Relaxed structures from a DFT study of interstitial Li at the antiphase boundary on (110) in GaP (F-43m); after sliding sideways from the ideal structure

They can include metastable forms, forms that only their symmetry keeps from distorting, and reference structures, such as a clean host or a free molecule. Many lattices were held, and may come from another functional. Learned potentials proposed many of the starting structures, and made any amorphous part.

A periodic cell with the fault and a point defect at one site (108 Ga, 1 Li and 108 P atoms, charge +1), relaxed in r2SCAN:
217
Lattice="0 10.9329 0 -11.5961 0 0 0 0 34.8195" pbc="T T T"
P -7.732 4.305 0.948
P -3.867 4.306 0.948
P -0.001 4.305 0.948
P -7.732 9.772 0.948
P -3.867 9.772 0.948
P -0.001 9.772 0.948
Ga -9.664 2.942 0.966
Ga -5.799 2.941 0.967
Ga -1.935 2.942 0.967
Ga -9.664 8.408 0.967
Ga -5.799 8.408 0.967
Ga -1.934 8.408 0.966
Ga -7.734 0.209 2.869
Ga -3.868 0.208 2.869
Ga -0.003 0.209 2.868
P -9.666 1.574 2.908
P -5.801 1.573 2.908
P -1.935 1.573 2.908
Ga -7.733 5.676 2.869
Ga -3.868 5.675 2.869
Ga -0.003 5.675 2.868
P -9.666 7.04 2.908
P -5.801 7.04 2.908
P -1.935 7.04 2.908
Ga -9.668 2.959 4.842
Ga -5.802 2.958 4.841
Ga -1.937 2.957 4.842
P -7.735 4.316 4.789
P -3.869 4.316 4.789
P -0.005 4.316 4.789
Ga -9.667 8.425 4.84
Ga -5.802 8.425 4.841
Ga -1.936 8.424 4.841
P -7.734 9.783 4.789
P -3.869 9.782 4.789
P -0.004 9.783 4.789
Ga -7.735 0.089 6.797
Ga -3.87 0.088 6.798
Ga -0.004 0.088 6.798
P -9.668 1.504 6.76
P -5.802 1.504 6.76
P -1.937 1.503 6.76
Ga -7.735 5.555 6.797
Ga -3.87 5.555 6.798
Ga -0.005 5.553 6.798
P -9.668 6.97 6.758
P -5.803 6.97 6.76
P -1.937 6.97 6.76
Ga -7.734 4.007 8.64
Ga -3.869 4.007 8.64
Ga -0.004 4.006 8.641
Ga -7.735 9.474 8.639
Ga -3.87 9.473 8.64
Ga -0.004 9.473 8.64
P -9.667 2.59 8.684
P -5.802 2.591 8.683
P -1.937 2.59 8.684
P -9.667 8.057 8.68
P -5.803 8.058 8.683
P -1.937 8.057 8.683
Ga -9.666 1.136 10.594
Ga -5.8 1.137 10.594
Ga -1.937 1.136 10.594
Ga -9.666 6.601 10.587
Ga -5.801 6.604 10.594
Ga -1.936 6.604 10.594
P -7.732 5.245 10.656
P -3.868 5.247 10.654
P -0.003 5.245 10.655
P -7.732 10.712 10.653
P -3.868 10.71 10.655
P -0.003 10.712 10.653
P -9.666 2.523 12.534
P -5.797 2.524 12.533
P -1.937 2.523 12.534
P -9.666 7.992 12.523
P -5.799 7.987 12.537
P -1.936 7.988 12.537
Ga -7.731 3.885 12.57
Ga -3.867 3.891 12.569
Ga -0.003 3.886 12.57
Ga -7.729 9.353 12.567
Ga -3.867 9.355 12.572
Ga -0.005 9.355 12.568
Ga -9.664 6.609 14.44
Ga -9.664 1.156 14.468
Ga -5.795 1.162 14.471
Ga -1.937 1.161 14.47
P -7.729 5.254 14.5
P -3.866 5.256 14.5
P -0.002 5.254 14.5
Ga -5.798 6.621 14.473
Ga -1.934 6.621 14.472
P -7.727 10.732 14.49
P -3.867 10.723 14.501
P -0.005 10.731 14.491
P -9.663 2.518 16.421
P -5.798 2.524 16.425
P -1.931 2.523 16.425
Ga -11.591 3.885 16.417
Ga -7.736 3.884 16.417
Ga -3.864 3.89 16.418
P -9.662 8.036 16.352
P -5.8 7.982 16.424
P -1.929 7.982 16.424
Ga -3.864 9.346 16.413
Ga -7.708 9.379 16.41
Ga -0.02 9.378 16.412
Ga -9.662 6.707 18.243
Ga -5.79 1.137 18.342
Ga -1.937 1.137 18.343
P -3.864 5.257 18.348
P -3.863 10.705 18.344
Ga -9.661 1.16 18.357
P -11.585 5.256 18.36
P -7.738 5.256 18.36
Ga -5.794 6.632 18.371
Ga -1.934 6.631 18.37
P -11.59 10.721 18.357
P -7.733 10.72 18.356
P -9.661 2.531 20.318
P -5.741 2.471 20.318
P -1.985 2.471 20.318
Ga -7.623 3.812 20.278
Ga -0.102 3.813 20.277
Ga -3.863 3.911 20.276
Li -9.657 5.276 20.283
P -9.661 7.973 20.316
P -5.793 7.987 20.319
P -1.933 7.987 20.319
Ga -7.721 9.352 20.278
Ga -3.863 9.356 20.278
Ga -0.005 9.352 20.278
P -11.584 5.243 22.195
P -7.736 5.242 22.196
P -3.863 5.242 22.208
P -11.588 10.707 22.2
P -7.733 10.707 22.2
P -3.863 10.694 22.211
Ga -9.66 1.142 22.271
Ga -5.791 1.119 22.285
Ga -1.935 1.118 22.284
Ga -5.792 6.612 22.257
Ga -1.933 6.611 22.256
Ga -9.66 6.681 22.376
P -9.661 2.587 24.183
P -5.796 2.59 24.18
P -1.93 2.59 24.179
Ga -11.589 4.005 24.227
Ga -7.733 4.006 24.228
Ga -3.863 4.008 24.227
P -1.929 8.05 24.179
P -9.66 8.104 24.24
P -5.796 8.05 24.18
Ga -7.703 9.496 24.232
Ga -3.862 9.466 24.23
Ga -0.022 9.496 24.232
Ga -7.722 0.097 26.083
Ga -3.862 0.087 26.071
Ga -0.004 0.097 26.083
P -9.661 1.504 26.109
P -5.792 1.511 26.109
P -1.934 1.511 26.108
Ga -7.723 5.555 26.074
Ga -3.862 5.553 26.073
Ga -0.002 5.553 26.073
P -9.661 6.966 26.129
P -5.795 6.971 26.107
P -1.93 6.97 26.106
Ga -9.662 2.957 28.034
Ga -5.794 2.96 28.036
Ga -1.934 2.961 28.034
Ga -9.662 8.428 28.046
Ga -5.796 8.425 28.034
Ga -1.933 8.424 28.032
P -7.73 4.315 28.078
P -3.865 4.32 28.081
P 0.001 4.315 28.077
P -7.729 9.784 28.081
P -3.864 9.784 28.078
P 0 9.783 28.081
Ga -7.73 0.209 30.008
Ga -3.865 0.209 30.006
Ga -0.001 0.209 30.007
P -9.663 1.573 29.961
P -5.797 1.573 29.962
P -1.933 1.574 29.961
Ga -7.73 5.675 30.005
Ga -3.865 5.677 30.007
Ga -0.001 5.674 30.005
P -9.664 7.039 29.967
P -5.798 7.04 29.961
P -1.932 7.04 29.96
Ga -9.663 2.942 31.909
Ga -5.797 2.942 31.909
Ga -1.934 2.942 31.909
P -7.73 4.306 31.921
P -3.866 4.306 31.922
P 0 4.305 31.92
Ga -9.664 8.409 31.913
Ga -5.799 8.409 31.91
Ga -1.933 8.408 31.909
P -7.731 9.772 31.922
P -3.866 9.772 31.921
P 0 9.772 31.922
Ga -7.732 0.209 33.848
Ga -3.866 0.208 33.847
Ga -0.001 0.208 33.848
P -9.664 1.574 33.844
P -5.799 1.574 33.845
P -1.933 1.574 33.844
Ga -7.731 5.674 33.847
Ga -3.866 5.675 33.848
Ga 0 5.673 33.847
P -9.664 7.04 33.846
P -5.799 7.041 33.845
P -1.932 7.04 33.844

A periodic cell with the fault and a point defect at one site (108 Ga, 1 Li and 108 P atoms, charge +1), relaxed in r2SCAN:
217
Lattice="0 10.9329 0 -11.5961 0 0 0 0 34.8195" pbc="T T T"
Ga -9.666 2.941 0.948
Ga -5.8 2.94 0.948
Ga -1.936 2.941 0.948
P -7.733 4.304 0.936
P -3.868 4.304 0.936
P -0.002 4.304 0.936
Ga -9.666 8.407 0.948
Ga -5.8 8.407 0.949
Ga -1.935 8.407 0.948
P -7.733 9.77 0.935
P -3.868 9.771 0.936
P -0.002 9.77 0.936
Ga -7.735 0.207 2.85
Ga -3.869 0.208 2.851
Ga -0.004 0.207 2.85
P -9.667 1.571 2.895
P -5.802 1.571 2.895
P -1.936 1.572 2.896
Ga -7.735 5.674 2.85
Ga -3.869 5.674 2.851
Ga -0.004 5.674 2.85
P -9.668 7.038 2.896
P -5.802 7.038 2.896
P -1.937 7.038 2.896
Ga -9.67 2.958 4.818
Ga -5.804 2.958 4.82
Ga -1.939 2.957 4.822
P -7.737 4.315 4.776
P -3.871 4.315 4.776
P -0.007 4.315 4.776
Ga -9.671 8.423 4.823
Ga -5.803 8.423 4.823
Ga -1.939 8.423 4.823
P -7.737 9.78 4.775
P -3.871 9.781 4.776
P -0.007 9.781 4.776
P -9.674 1.503 6.743
P -5.802 1.504 6.745
P -1.94 1.504 6.748
P -9.673 6.968 6.748
P -5.805 6.969 6.748
P -1.941 6.97 6.747
Ga -7.738 0.097 6.77
Ga -3.87 0.086 6.779
Ga -0.011 0.085 6.779
Ga -7.739 5.554 6.778
Ga -3.872 5.553 6.779
Ga -0.011 5.553 6.779
Ga -7.738 4.011 8.625
Ga -3.864 4.012 8.626
Ga -0.016 4.011 8.626
Ga -7.738 9.448 8.583
Ga -3.867 9.474 8.623
Ga -0.013 9.473 8.623
P -9.673 2.597 8.662
P -5.803 2.597 8.663
P -1.94 2.587 8.674
P -9.678 8.051 8.674
P -5.798 8.051 8.674
P -1.94 8.052 8.673
Ga -9.713 1.138 10.548
Ga -5.766 1.137 10.55
Ga -1.941 1.142 10.588
P -3.87 5.243 10.646
P -0.009 5.245 10.645
P -7.737 5.252 10.638
Ga -9.674 6.605 10.591
Ga -5.799 6.606 10.591
Ga -1.94 6.611 10.594
P -7.739 10.688 10.624
P -3.862 10.699 10.65
P -0.02 10.698 10.649
P -9.698 2.539 12.537
P -5.783 2.535 12.538
P -1.94 2.51 12.54
P -9.682 7.975 12.539
P -5.791 7.975 12.539
P -1.939 7.985 12.54
Li -7.752 1.146 12.563
Ga -3.835 3.919 12.581
Ga -0.048 3.924 12.581
Ga -7.739 3.95 12.58
Ga -7.737 9.296 12.578
Ga -3.867 9.356 12.58
Ga -0.01 9.355 12.579
Ga -9.714 1.158 14.538
Ga -5.762 1.157 14.537
Ga -1.939 1.161 14.501
P -7.737 5.265 14.52
P -3.869 5.256 14.514
P -0.008 5.258 14.515
Ga -9.674 6.625 14.497
Ga -5.799 6.624 14.497
Ga -1.939 6.63 14.495
P -7.738 10.704 14.529
P -3.859 10.711 14.51
P -0.019 10.71 14.509
P -5.8 2.528 16.45
P -1.937 2.519 16.439
Ga -7.736 3.891 16.445
Ga -3.863 3.892 16.446
Ga -0.012 3.893 16.447
P -9.675 7.984 16.436
P -5.796 7.984 16.436
P -1.937 7.984 16.438
Ga -3.865 9.354 16.449
Ga -0.01 9.355 16.449
P -9.671 2.529 16.45
Ga -7.736 9.327 16.481
Ga -9.672 1.152 18.395
Ga -5.798 1.152 18.394
Ga -1.938 1.155 18.389
P -7.735 5.255 18.362
P -3.869 5.255 18.363
P -0.006 5.257 18.364
Ga -9.669 6.618 18.389
Ga -5.801 6.618 18.389
Ga -1.938 6.621 18.389
P -7.735 10.726 18.366
P -3.868 10.721 18.364
P -0.006 10.722 18.364
P -9.667 2.521 20.327
P -5.802 2.52 20.326
P -1.937 2.521 20.325
Ga -7.734 3.885 20.29
Ga -3.869 3.886 20.291
Ga -0.004 3.886 20.29
P -9.668 7.986 20.323
P -5.802 7.986 20.323
P -1.937 7.987 20.325
Ga -7.735 9.35 20.293
Ga -3.869 9.351 20.291
Ga -0.004 9.352 20.291
P -7.734 5.243 22.205
P -3.869 5.243 22.205
P -0.004 5.244 22.205
P -7.734 10.71 22.206
P -3.869 10.709 22.206
P -0.004 10.71 22.205
Ga -9.667 1.134 22.266
Ga -5.801 1.135 22.266
Ga -1.936 1.134 22.265
Ga -9.667 6.601 22.264
Ga -5.802 6.601 22.265
Ga -1.937 6.601 22.265
P -9.667 2.589 24.176
P -5.801 2.59 24.176
P -1.935 2.589 24.176
Ga -7.734 4.005 24.219
Ga -3.868 4.005 24.22
Ga -0.003 4.005 24.219
P -9.667 8.055 24.175
P -5.801 8.056 24.175
P -1.936 8.055 24.176
Ga -7.734 9.472 24.22
Ga -3.868 9.471 24.22
Ga -0.003 9.472 24.22
Ga -7.735 0.087 26.061
Ga -3.869 0.087 26.062
Ga -0.003 0.087 26.063
P -9.667 1.503 26.1
P -5.801 1.502 26.099
P -1.936 1.502 26.099
Ga -7.735 5.554 26.061
Ga -3.869 5.553 26.061
Ga -0.003 5.553 26.062
P -9.667 6.969 26.099
P -5.802 6.969 26.098
P -1.936 6.968 26.099
Ga -9.666 2.957 28.018
Ga -5.801 2.957 28.016
Ga -1.935 2.957 28.017
Ga -9.666 8.424 28.018
Ga -5.801 8.424 28.016
Ga -1.935 8.423 28.017
P -7.733 4.315 28.069
P -3.868 4.315 28.069
P -0.002 4.315 28.07
P -7.733 9.781 28.069
P -3.868 9.781 28.069
P -0.003 9.781 28.071
P -5.8 1.572 29.949
P -5.8 7.039 29.95
Ga -7.732 0.207 29.989
Ga -3.867 0.208 29.989
Ga -0.002 0.207 29.991
P -9.665 1.571 29.95
P -1.935 1.572 29.95
Ga -7.732 5.674 29.989
Ga -3.867 5.674 29.989
Ga -0.002 5.674 29.991
P -9.665 7.038 29.95
P -1.934 7.038 29.95
Ga -9.664 2.94 31.891
Ga -5.8 2.94 31.891
Ga -1.935 2.941 31.891
P -7.732 4.304 31.91
P -3.868 4.304 31.91
P -0.001 4.304 31.911
Ga -9.665 8.407 31.891
Ga -5.799 8.406 31.892
Ga -1.935 8.407 31.891
P -7.732 9.77 31.91
P -3.867 9.771 31.91
P -0.002 9.77 31.911
Ga -7.733 0.207 33.83
Ga -3.866 0.207 33.83
Ga -0.002 0.206 33.831
P -9.665 1.572 33.833
P -5.8 1.572 33.832
P -1.934 1.573 33.833
Ga -7.733 5.673 33.83
Ga -3.866 5.673 33.83
Ga -0.002 5.673 33.831
P -9.665 7.039 33.833
P -5.8 7.039 33.833
P -1.934 7.039 33.833

A periodic cell with the fault and a point defect at one site (108 Ga, 1 Li and 108 P atoms, charge +1), relaxed in r2SCAN:
217
Lattice="0 10.9329 0 -11.5961 0 0 0 0 34.8195" pbc="T T T"
Ga -9.662 2.95 0.907
Ga -5.795 2.938 0.937
Ga -1.934 2.94 0.936
P -7.727 4.304 0.927
P -3.865 4.304 0.93
P -0.001 4.305 0.928
Ga -5.793 8.394 0.936
Ga -1.936 8.394 0.936
P -7.726 9.754 0.925
P -3.864 9.764 0.929
P -0.003 9.754 0.925
Ga -9.663 8.393 0.951
Ga -7.706 0.183 2.836
Ga -3.863 0.205 2.838
Ga -0.022 0.184 2.836
P -9.662 1.52 2.815
Ga -7.719 5.663 2.846
Ga -3.864 5.666 2.848
Ga -0.008 5.664 2.847
P -5.794 1.572 2.889
P -1.934 1.574 2.888
P -9.662 7.025 2.92
P -5.794 7.035 2.897
P -1.934 7.035 2.898
Ga -9.663 2.794 4.748
Ga -5.756 2.912 4.846
Ga -1.974 2.913 4.845
P -7.692 4.281 4.775
P -3.865 4.323 4.788
P -0.038 4.282 4.775
Ga -9.662 8.449 4.831
Ga -5.789 8.443 4.808
Ga -1.939 8.443 4.808
P -7.724 9.792 4.78
P -3.864 9.803 4.774
P -0.004 9.792 4.779
Li -9.663 4.994 5.768
Ga -7.72 0.073 6.804
Ga -3.864 0.075 6.807
Ga -0.008 0.073 6.803
P -9.662 1.479 6.755
P -5.793 1.496 6.773
P -1.935 1.496 6.772
Ga -3.864 5.544 6.812
P -9.663 7.05 6.802
P -5.738 7.032 6.762
P -1.99 7.033 6.762
Ga -7.585 5.606 6.856
Ga -0.144 5.606 6.856
P -9.663 2.609 8.659
P -5.793 2.591 8.691
P -1.936 2.591 8.691
Ga -7.718 4.012 8.669
Ga -3.865 4.013 8.665
Ga -0.011 4.012 8.668
P -9.662 8.078 8.739
P -5.789 8.073 8.71
P -1.939 8.074 8.71
Ga -7.721 9.489 8.668
Ga -3.864 9.498 8.675
Ga -0.007 9.49 8.668
Ga -9.663 1.158 10.614
Ga -5.797 1.152 10.629
Ga -1.932 1.152 10.628
Ga -9.663 6.604 10.644
Ga -5.793 6.609 10.627
Ga -1.937 6.609 10.626
P -3.865 5.248 10.67
P -7.729 5.251 10.671
P -0.001 5.251 10.67
P -11.594 10.731 10.669
P -7.731 10.73 10.668
P -3.865 10.73 10.677
P -9.664 2.533 12.547
P -5.799 7.999 12.548
P -1.932 7.999 12.548
P -5.798 2.532 12.555
P -1.933 2.532 12.555
Ga -7.731 3.894 12.601
Ga -3.866 3.895 12.601
Ga -0.001 3.894 12.601
P -9.663 8 12.557
Ga -7.731 9.366 12.595
Ga -3.865 9.363 12.598
Ga 0 9.366 12.596
Ga -9.664 1.161 14.497
Ga -5.798 1.161 14.502
Ga -1.934 1.161 14.503
P -7.731 5.266 14.511
P -3.866 5.267 14.512
P -0.001 5.267 14.511
Ga -9.664 6.63 14.506
Ga -5.799 6.631 14.5
Ga -1.933 6.631 14.5
P -7.731 10.731 14.511
P -3.866 10.73 14.513
P -0.001 10.732 14.511
P -9.664 2.529 16.431
P -5.798 2.529 16.435
P -1.934 2.53 16.435
Ga -7.732 3.895 16.438
Ga -3.866 3.896 16.439
Ga -0.001 3.896 16.438
P -9.665 7.997 16.438
P -5.799 7.996 16.435
P -1.933 7.996 16.434
Ga -7.732 9.361 16.439
Ga -3.866 9.361 16.44
Ga -0.001 9.362 16.439
Ga -9.664 1.161 18.375
Ga -5.799 1.161 18.378
Ga -1.935 1.161 18.378
P -7.732 5.262 18.356
P -3.867 5.263 18.357
P -0.001 5.263 18.356
Ga -9.664 6.626 18.379
Ga -5.8 6.627 18.378
Ga -1.934 6.626 18.377
P -7.732 10.73 18.357
P -3.867 10.73 18.357
P -0.001 10.731 18.356
P -9.666 2.527 20.315
P -5.801 2.528 20.318
P -1.935 2.528 20.317
Ga -7.733 3.891 20.279
Ga -3.868 3.892 20.28
Ga -0.003 3.892 20.278
P -9.666 7.994 20.318
P -5.801 7.994 20.317
P -1.935 7.994 20.316
Ga -7.733 9.358 20.279
Ga -3.868 9.358 20.279
Ga -0.003 9.359 20.278
P -7.734 5.25 22.197
P -3.869 5.25 22.198
P -0.004 5.25 22.197
P -7.735 10.716 22.197
P -3.869 10.716 22.198
P -0.004 10.716 22.196
Ga -9.667 1.141 22.25
Ga -5.802 1.141 22.252
Ga -1.936 1.141 22.252
Ga -9.667 6.607 22.253
Ga -5.802 6.608 22.252
Ga -1.937 6.608 22.252
P -9.668 2.595 24.166
P -5.802 2.594 24.168
P -1.936 2.595 24.168
Ga -7.735 4.01 24.207
Ga -3.869 4.01 24.207
Ga -0.004 4.012 24.207
P -9.668 8.061 24.169
P -5.802 8.061 24.168
P -1.936 8.062 24.168
Ga -7.735 9.476 24.207
Ga -3.869 9.477 24.207
Ga -0.004 9.478 24.207
Ga -7.734 0.09 26.049
Ga -3.868 0.091 26.049
Ga -0.003 0.091 26.05
Ga -7.734 5.557 26.049
Ga -3.868 5.557 26.049
Ga -0.003 5.558 26.05
P -9.666 1.507 26.089
P -5.801 1.506 26.091
P -1.936 1.507 26.091
P -9.666 6.973 26.092
P -5.801 6.972 26.09
P -1.936 6.973 26.09
Ga -9.664 2.961 28.001
Ga -5.799 2.96 28.004
Ga -1.934 2.96 28.004
Ga -9.664 8.426 28.006
Ga -5.799 8.426 28.003
Ga -1.935 8.426 28.004
P -7.732 4.318 28.061
P -3.867 4.317 28.061
P -0.001 4.317 28.061
P -7.731 9.784 28.061
P -3.867 9.784 28.061
P -0.001 9.782 28.06
P -9.664 1.572 29.936
P -5.798 1.573 29.941
P -1.932 1.572 29.941
P -9.664 7.04 29.945
P -5.798 7.039 29.941
P -1.933 7.039 29.941
Ga -7.731 0.208 29.977
Ga -3.865 0.209 29.977
Ga 0 0.206 29.976
Ga -7.731 5.676 29.978
Ga -3.865 5.674 29.978
Ga 0 5.674 29.978
Ga -9.663 2.939 31.87
Ga -5.798 2.936 31.88
Ga -1.931 2.937 31.879
P -7.729 4.302 31.901
P -3.865 4.299 31.901
P 0.001 4.302 31.902
Ga -9.663 8.407 31.882
Ga -5.797 8.406 31.878
Ga -1.933 8.406 31.877
P -7.73 9.769 31.901
P -3.865 9.77 31.901
P 0 9.769 31.902
Ga -7.729 0.2 33.819
Ga -3.864 0.202 33.819
Ga 0 0.201 33.819
P -9.662 1.567 33.813
P -5.797 1.568 33.827
P -1.931 1.569 33.827
Ga -7.729 5.673 33.815
Ga -3.864 5.667 33.816
Ga 0 5.673 33.816
P -9.662 7.036 33.83
P -5.794 7.034 33.821
P -1.934 7.034 33.821

A periodic cell with the fault and a point defect at one site (108 Ga, 1 Li and 108 P atoms, charge +1), relaxed in r2SCAN:
217
Lattice="0 10.9329 0 -11.5961 0 0 0 0 34.8195" pbc="T T T"
Ga -9.658 2.945 0.93
Ga -5.797 2.941 0.939
Ga -1.938 2.945 0.931
P -7.728 4.308 0.928
P -3.867 4.309 0.928
P 0 4.303 0.929
Ga -9.662 8.41 0.94
Ga -5.797 8.408 0.937
Ga -1.932 8.41 0.94
P -7.729 9.773 0.928
P -3.865 9.773 0.928
P 0.001 9.775 0.931
Ga -11.593 0.205 2.848
Ga -7.72 0.201 2.844
Ga -3.87 0.2 2.844
Ga -11.593 5.697 2.817
Ga -7.723 5.677 2.839
Ga -3.867 5.678 2.839
P -9.656 1.565 2.876
P -5.795 1.575 2.892
P -1.934 1.565 2.877
P -9.656 7.043 2.896
P -5.795 7.045 2.889
P -1.934 7.043 2.896
Ga -9.6 2.956 4.777
Ga -5.792 2.953 4.822
Ga -1.984 2.957 4.777
P -11.59 4.325 4.768
P -7.708 4.336 4.778
P -3.877 4.336 4.779
Ga -9.656 8.419 4.832
Ga -5.792 8.413 4.827
Ga -1.928 8.419 4.831
P -11.59 9.777 4.772
P -7.723 9.777 4.772
P -3.861 9.777 4.772
Li -11.585 2.847 6.665
Ga -11.588 0.024 6.803
Ga -7.675 0.046 6.795
Ga -3.903 0.047 6.794
P -9.62 1.482 6.76
P -5.789 1.517 6.754
P -1.957 1.483 6.76
Ga -11.588 5.591 6.811
Ga -7.718 5.554 6.803
Ga -3.864 5.554 6.804
P -9.648 6.978 6.764
P -5.791 6.977 6.76
P -1.933 6.978 6.764
P -9.652 2.594 8.697
P -5.788 2.589 8.688
P -1.926 2.595 8.698
Ga -7.713 4.018 8.651
Ga -3.864 4.018 8.652
P -9.65 8.058 8.693
P -5.788 8.052 8.692
P -1.927 8.058 8.693
Ga -11.587 9.463 8.68
Ga -7.716 9.472 8.668
Ga -3.86 9.472 8.666
Ga -11.587 4.094 8.768
Ga -9.655 1.138 10.629
Ga -5.788 1.145 10.619
Ga -1.921 1.138 10.629
Ga -9.628 6.628 10.63
Ga -5.788 6.608 10.621
Ga -1.948 6.628 10.631
P -7.718 5.244 10.665
P -3.858 5.245 10.666
P -11.586 5.298 10.73
P -11.586 10.715 10.671
P -7.72 10.718 10.666
P -3.856 10.718 10.666
P -5.789 2.527 12.549
P -5.789 7.995 12.547
P -9.652 2.527 12.551
P -1.925 2.527 12.552
Ga -11.587 3.882 12.622
Ga -7.72 3.893 12.597
Ga -3.858 3.893 12.598
P -9.65 8.002 12.558
P -1.928 8.002 12.558
Ga -11.587 9.36 12.601
Ga -7.718 9.365 12.598
Ga -3.861 9.366 12.599
Ga -9.654 1.159 14.504
Ga -5.79 1.164 14.502
Ga -1.925 1.16 14.504
P -11.588 5.266 14.52
P -7.721 5.263 14.511
P -3.858 5.263 14.511
Ga -9.652 6.627 14.505
Ga -5.79 6.628 14.499
Ga -1.928 6.628 14.505
P -11.588 10.731 14.513
P -7.72 10.731 14.513
P -3.859 10.732 14.513
P -9.657 2.53 16.435
P -5.791 2.53 16.435
P -1.927 2.529 16.436
Ga -11.59 3.895 16.446
Ga -7.724 3.896 16.44
Ga -3.859 3.895 16.441
P -9.656 7.996 16.436
P -5.791 7.995 16.433
P -1.927 7.996 16.437
Ga -11.59 9.361 16.441
Ga -7.723 9.361 16.441
Ga -3.86 9.362 16.441
Ga -9.658 1.161 18.379
Ga -5.794 1.162 18.379
Ga -1.929 1.161 18.38
P -11.592 5.265 18.361
P -7.726 5.264 18.357
P -3.861 5.265 18.358
Ga -9.658 6.628 18.38
Ga -5.794 6.629 18.379
Ga -1.929 6.628 18.381
P -11.592 10.731 18.358
P -7.726 10.731 18.357
P -3.862 10.731 18.358
P -9.66 2.53 20.317
P -5.795 2.53 20.318
P -1.93 2.53 20.318
Ga -11.593 3.894 20.282
Ga -7.728 3.894 20.28
Ga -3.863 3.895 20.281
P -9.66 7.997 20.318
P -5.795 7.997 20.317
P -1.93 7.997 20.319
Ga -11.593 9.361 20.281
Ga -7.728 9.361 20.281
Ga -3.863 9.361 20.281
P -11.595 5.254 22.199
P -7.73 5.254 22.198
P -3.864 5.254 22.198
P -11.595 10.721 22.198
P -7.729 10.72 22.198
P -3.865 10.721 22.198
Ga -9.662 1.145 22.253
Ga -5.797 1.145 22.253
Ga -1.932 1.145 22.254
Ga -9.662 6.612 22.254
Ga -5.797 6.612 22.252
Ga -1.932 6.611 22.254
P -9.665 2.6 24.168
P -5.8 2.6 24.168
P -1.934 2.6 24.169
Ga -7.732 4.016 24.209
Ga -3.867 4.016 24.209
Ga -0.002 4.016 24.209
P -9.666 8.066 24.169
P -5.8 8.066 24.168
P -1.934 8.066 24.169
Ga -7.732 9.482 24.209
Ga -3.867 9.482 24.209
Ga -0.002 9.483 24.209
Ga -7.734 0.096 26.05
Ga -3.869 0.097 26.05
Ga -0.004 0.097 26.051
P -9.667 1.513 26.091
P -5.802 1.512 26.091
P -1.936 1.513 26.092
Ga -7.734 5.563 26.05
Ga -3.868 5.563 26.05
Ga -0.004 5.563 26.052
P -9.667 6.979 26.092
P -5.801 6.979 26.091
P -1.936 6.979 26.092
Ga -9.667 2.967 28.005
Ga -5.802 2.966 28.005
Ga -1.938 2.967 28.005
Ga -9.667 8.433 28.005
Ga -5.802 8.432 28.004
Ga -1.938 8.433 28.006
P -7.735 4.324 28.062
P -3.87 4.325 28.062
P -0.004 4.324 28.063
P -7.735 9.79 28.062
P -3.871 9.791 28.062
P -0.004 9.79 28.062
P -9.668 1.579 29.941
P -5.803 1.58 29.942
P -1.937 1.58 29.941
P -9.668 7.046 29.942
P -5.803 7.047 29.942
P -1.937 7.047 29.943
Ga -7.735 0.215 29.978
Ga -3.87 0.216 29.979
Ga -0.005 0.215 29.979
Ga -7.735 5.682 29.978
Ga -3.87 5.683 29.978
Ga -0.005 5.682 29.979
Ga -9.666 2.947 31.877
Ga -5.801 2.947 31.88
Ga -1.937 2.947 31.877
P -7.734 4.311 31.902
P -3.869 4.311 31.902
P -0.004 4.31 31.903
Ga -9.666 8.413 31.88
Ga -5.802 8.413 31.879
Ga -1.937 8.414 31.88
P -7.734 9.777 31.903
P -3.869 9.777 31.902
P -0.003 9.777 31.903
Ga -7.732 0.211 33.819
Ga -3.867 0.211 33.819
Ga -0.002 0.211 33.82
P -9.665 1.577 33.822
P -5.799 1.577 33.825
P -1.934 1.577 33.822
Ga -7.732 5.679 33.818
Ga -3.867 5.679 33.818
Ga -0.002 5.679 33.819
P -9.666 7.044 33.827
P -5.8 7.044 33.824
P -1.934 7.044 33.827
